Relaxed structures from a DFT study of interstitial O in amorphous In-Ga-Zn oxide (In:Ga:Zn = 3:1:1)

They can include metastable forms and reference structures, such as a clean host or a free molecule. Learned potentials proposed many of the starting structures, and made any amorphous part.

A periodic cell (Ga14In42O99Zn14, charge -2), relaxed in r2SCAN:
169
Lattice="12.9744 0 0 0 12.9744 0 0 0 12.9744" pbc="T T T"
Ga 11.954 4.274 0.114
O 8.908 6.613 0.132
O 2.933 7.815 0.134
O 1.553 0.749 0.332
In 3.312 1.897 0.525
O 10.057 4.19 0.499
In 0.962 6.96 0.508
O 4.661 0.356 0.603
O 8.025 1.528 0.603
O 5.1 3.151 0.576
O 11.909 2.438 0.812
In 10.425 11.699 0.783
O 12.282 10.63 1.117
O 0.223 5.089 1.172
O 5.819 7.443 1.22
In 0.95 11.98 1.207
In 9.907 2.178 1.324
Zn 4.901 5.048 1.287
O 11.724 7.47 1.3
In 6.259 9.578 1.406
O 2.512 10.71 1.389
In 6.884 2.89 1.713
O 6.853 4.987 1.717
Zn 8.91 5.277 1.69
Zn 3.819 7.565 1.877
O 3.363 5.69 2.189
O 9.606 10.345 2.219
O 6.834 11.554 2.202
O 10.244 0.225 2.271
O 2.734 2.352 2.441
O 1.07 7.834 2.449
In 5.369 12.91 2.449
Zn 12.141 6.001 2.687
In 12.376 9.116 2.709
O 4.407 9.249 2.67
O 8.742 3.12 2.812
Zn 6.782 6.77 2.889
O 8.74 6.596 3.074
O 0.381 12.767 3.105
O 5.831 1.809 3.151
O 7.079 8.913 3.25
Ga 3.126 10.499 3.165
In 2.377 4.196 3.27
In 8.627 11.955 3.266
O 3.634 12.327 3.399
In 9.148 8.747 3.585
Zn 11.604 0.55 3.675
O 11.075 4.731 3.702
In 2.081 0.938 3.841
O 11.16 7.704 3.85
O 0.755 5.285 4.018
O 1.5 10.123 3.971
Zn 1.516 7.038 4.133
Zn 5.327 8.772 4.423
O 8.394 0.532 4.639
O 4.131 4.074 4.59
O 11.944 10.104 4.581
Ga 5.134 2.523 4.685
O 5.949 6.813 4.684
O 11.16 2.122 4.75
In 9.07 2.548 4.812
O 1.364 2.763 4.767
In 9.803 5.945 4.783
O 3.241 7.466 4.871
O 9.053 10.605 4.869
Ga 0.341 11.414 4.893
In 12.461 3.816 4.981
O 3.992 10.238 5.161
O 3.831 1.38 5.276
Zn 4.171 12.38 5.433
O 1.74 12.612 5.439
O 11.777 12.603 5.416
O 9.057 7.811 5.57
O 8.583 4.469 5.748
In 4.267 5.858 5.665
O 6.637 2.568 5.761
In 11.625 8.274 5.824
In 2.238 9.16 5.829
Zn 7.466 10.584 5.917
O 6.06 11.977 5.897
O 0.684 7.661 5.969
O 6.35 9.083 6.349
O 11.203 6.226 6.424
In 7.251 7.216 6.379
In 10.384 11.316 6.378
In 7.403 0.55 6.546
In 2.593 2.704 6.494
Ga 7.068 4.076 6.749
O 0.894 10.647 6.656
In 11.535 1.272 6.924
O 2.493 5.097 6.876
O 9.297 1.767 6.998
O 12.422 3.217 6.986
O 5.907 5.561 7.075
Zn 0.842 6.171 7.202
In 4.881 10.3 7.181
O 8.451 11.692 7.323
Ga 1.867 12.376 7.325
O 11.023 9.546 7.413
O 3.728 12.079 7.49
O 1.586 1.247 7.635
O 3.391 8.905 7.579
O 4.245 3.295 7.655
O 11.474 12.325 7.98
In 10.215 6.183 8.235
O 8.14 6.578 8.181
O 6.387 0.819 8.396
In 12.814 10.318 8.435
O 7.216 3.552 8.513
Ga 3.321 4.724 8.609
O 12.797 5.676 8.748
In 9.21 2.476 9.018
O 1.388 11.606 9.003
O 11.367 1.812 9.141
Ga 5.506 2.544 9.059
In 12.375 3.661 9.063
Ga 2.599 8.313 9.076
O 0.776 8.476 9.056
O 5.792 10.673 9.088
O 10.266 4.405 9.315
In 6.588 5.662 9.337
O 3.093 6.508 9.263
Zn 10.136 9.29 9.269
In 7.721 11.796 9.302
In 4.756 12.644 9.32
Zn 2.175 1.809 9.407
O 1.789 3.765 9.4
O 10.808 7.57 9.634
O 4.013 1.524 9.693
O 4.81 4.489 9.834
O 9.005 0.358 9.882
O 8.502 9.968 10
In 11.05 12.799 10.012
O 11.521 10.628 10.102
In 12.741 7 10.348
O 0.935 0.858 10.562
O 5.794 7.363 10.557
O 3.479 8.904 10.621
Ga 1.776 12.211 10.686
In 5.713 9.417 10.794
O 6.158 2.523 10.914
O 3.558 11.886 10.935
O 6.467 12.516 10.944
O 9.164 2.674 11.112
O 7.604 5.359 11.096
Ga 1.633 4.166 11.229
In 3.676 6.777 11.316
In 9.501 4.715 11.416
O 12.859 3.514 11.468
In 7.705 1.187 11.55
O 1.592 5.95 11.556
Ga 4.965 3.72 11.673
O 3.051 3.27 11.936
O 11.365 5.867 11.863
Ga 8.763 9.94 11.853
O 0.24 8.237 11.955
In 12.273 10.042 11.957
O 1.162 11.044 11.994
O 11.593 12.732 12.107
Zn 5.061 12.141 12.221
In 12.872 1.446 12.256
O 4.956 5.504 12.344
O 10.364 9.082 12.261
O 7.267 9.025 12.4
O 8.913 11.652 12.411
In 6.884 6.778 12.469
In 2.889 9.848 12.485
O 4.986 10.222 12.677
Ga 10.565 7.331 12.877

A periodic cell (Ga14In42O99Zn14, charge -2), relaxed in HSE06:
169
Lattice="12.9744 0 0 0 12.9744 0 0 0 12.9744" pbc="T T T"
Ga 11.921 4.28 0.092
O 8.865 6.635 0.11
O 2.898 7.826 0.161
O 1.525 0.757 0.361
In 3.303 1.888 0.536
O 10.026 4.197 0.48
In 0.94 6.971 0.516
O 4.63 0.335 0.62
O 8.031 1.57 0.565
O 5.102 3.131 0.566
O 11.878 2.447 0.783
In 10.426 11.702 0.781
O 0.16 5.13 1.147
O 12.274 10.65 1.064
O 5.837 7.445 1.205
In 0.946 11.976 1.209
In 9.9 2.18 1.318
Zn 4.903 5.02 1.271
O 11.574 7.479 1.319
In 6.262 9.579 1.392
O 2.506 10.722 1.392
In 6.891 2.884 1.714
Zn 8.886 5.317 1.656
O 6.837 4.962 1.751
Zn 3.865 7.546 1.863
O 3.378 5.678 2.193
O 6.879 11.553 2.21
O 10.248 0.214 2.262
O 9.728 10.316 2.291
O 2.732 2.343 2.449
In 5.402 12.897 2.433
O 0.864 7.802 2.473
In 12.163 9.118 2.645
Zn 12.14 6.028 2.686
O 4.419 9.255 2.65
O 8.748 3.075 2.814
Zn 6.777 6.754 2.898
O 5.846 1.793 3.137
O 8.723 6.576 3.091
Ga 3.148 10.505 3.15
O 0.413 12.75 3.109
O 7.077 8.927 3.226
In 2.425 4.183 3.296
In 8.667 11.928 3.289
O 3.688 12.312 3.409
In 9.105 8.725 3.635
Zn 11.62 0.519 3.675
O 11.114 4.766 3.755
In 2.111 0.92 3.85
O 11.079 7.722 3.904
O 0.809 5.246 4.027
O 1.587 10.118 4.014
Zn 1.471 7.054 4.126
Zn 5.352 8.805 4.419
O 12.003 10.085 4.542
O 4.173 4.064 4.583
O 8.437 0.515 4.651
O 11.183 2.111 4.734
Ga 5.158 2.504 4.676
O 5.912 6.853 4.681
In 9.098 2.533 4.803
O 1.404 2.738 4.788
In 9.801 5.953 4.804
O 3.204 7.441 4.864
O 9.062 10.595 4.901
Ga 0.378 11.386 4.881
In 12.5 3.787 4.958
O 4.058 10.209 5.198
O 3.859 1.366 5.269
Zn 4.215 12.356 5.438
O 1.753 12.606 5.439
O 11.786 12.581 5.418
In 4.256 5.856 5.644
O 8.974 7.775 5.58
O 8.595 4.44 5.735
O 6.646 2.547 5.759
In 11.665 8.296 5.826
In 2.271 9.15 5.827
O 6.095 11.987 5.911
O 0.693 7.666 5.991
Zn 7.484 10.587 5.975
In 7.197 7.207 6.394
O 6.374 9.09 6.416
In 10.388 11.341 6.398
In 7.422 0.55 6.544
In 2.632 2.663 6.499
O 11.16 6.293 6.46
Ga 7.076 4.063 6.732
O 0.918 10.638 6.657
In 11.531 1.278 6.911
O 2.527 5.104 6.884
O 9.312 1.771 6.995
O 12.417 3.21 6.965
O 5.899 5.537 7.033
Zn 0.883 6.175 7.214
In 4.884 10.276 7.213
O 8.472 11.716 7.348
Ga 1.889 12.369 7.318
O 11.053 9.578 7.394
O 3.747 12.057 7.493
O 1.63 1.236 7.641
O 3.38 8.903 7.603
O 4.245 3.283 7.665
O 11.468 12.364 7.979
In 10.145 6.211 8.23
O 8.084 6.568 8.191
O 6.399 0.811 8.392
In 12.842 10.319 8.427
O 7.212 3.549 8.496
Ga 3.318 4.719 8.612
O 12.847 5.671 8.765
Ga 5.511 2.536 9.046
In 9.227 2.49 8.995
In 12.36 3.683 9.027
O 1.389 11.618 8.995
O 11.375 1.839 9.135
Ga 2.594 8.307 9.098
O 0.776 8.494 9.101
O 5.794 10.676 9.115
O 10.262 4.428 9.281
In 6.566 5.641 9.339
O 3.082 6.508 9.284
Zn 10.164 9.324 9.265
In 7.723 11.823 9.314
In 4.764 12.646 9.307
Zn 2.185 1.809 9.42
O 1.799 3.762 9.412
O 10.801 7.582 9.599
O 4.03 1.516 9.685
O 4.803 4.498 9.827
O 9.013 0.371 9.893
O 8.533 10.015 9.99
In 11.053 12.823 9.999
O 11.555 10.65 10.087
In 12.707 7 10.335
O 0.969 0.852 10.592
O 5.773 7.369 10.564
O 3.466 8.893 10.652
Ga 1.784 12.195 10.68
In 5.681 9.415 10.8
O 6.151 2.549 10.899
O 3.569 11.888 10.914
O 6.478 12.552 10.944
O 9.141 2.703 11.064
O 7.601 5.382 11.079
Ga 1.625 4.168 11.233
In 3.651 6.772 11.333
In 9.48 4.717 11.395
In 7.695 1.234 11.523
O 12.858 3.518 11.477
O 1.601 5.945 11.584
Ga 4.941 3.713 11.669
O 11.314 5.867 11.831
Ga 8.754 9.947 11.837
O 3.039 3.257 11.948
In 12.277 10.035 11.931
O 0.155 8.193 11.977
O 1.176 11.015 11.979
O 11.573 12.767 12.079
O 10.356 9.087 12.211
Zn 5.061 12.163 12.203
In 12.871 1.451 12.253
O 4.942 5.501 12.334
In 6.866 6.798 12.434
O 7.25 9.043 12.374
In 2.9 9.852 12.509
O 8.896 11.625 12.469
O 4.984 10.236 12.679
Ga 10.524 7.339 12.834
